Relaxed crystal structures

Pa2InC (P63/mmc), relaxed in r2SCAN:
{"group": "P6_3/mmc", "cell": {"a": 3.349, "c": 17.383}, "sites": [["Pa", "4f", "1/3", "2/3", 0.5865], ["In", "2c", "1/3", "2/3", 0.25], ["C", "2a", 0, 0, 0]]}

ThIr2In (P63/mmc), relaxed in r2SCAN:
{"group": "P6_3/mmc", "cell": {"a": 4.573, "c": 9.111}, "sites": [["Ir", "4f", "1/3", "2/3", 0.5947], ["Th", "2c", "1/3", "2/3", 0.25], ["In", "2a", 0, 0, 0]]}

W2InC (P63/mmc), relaxed in r2SCAN:
{"group": "P6_3/mmc", "cell": {"a": 3.115, "c": 13.941}, "sites": [["W", "4f", "1/3", "2/3", 0.5806], ["In", "2c", "1/3", "2/3", 0.25], ["C", "2a", 0, 0, 0]]}

W2InC (P63/mmc), relaxed in r2SCAN:
{"group": "P6_3/mmc", "cell": {"a": 2.934, "c": 15.467}, "sites": [["W", "4f", "1/3", "2/3", 0.6613], ["C", "2c", "1/3", "2/3", 0.25], ["In", "2a", 0, 0, 0]]}

Nb2InC (P63/mmc), relaxed in LDA:
{"group": "P6_3/mmc", "cell": {"a": 3.143, "c": 14.181}, "sites": [["Nb", "4f", "1/3", "2/3", 0.5829], ["In", "2c", "1/3", "2/3", 0.25], ["C", "2a", 0, 0, 0]]}
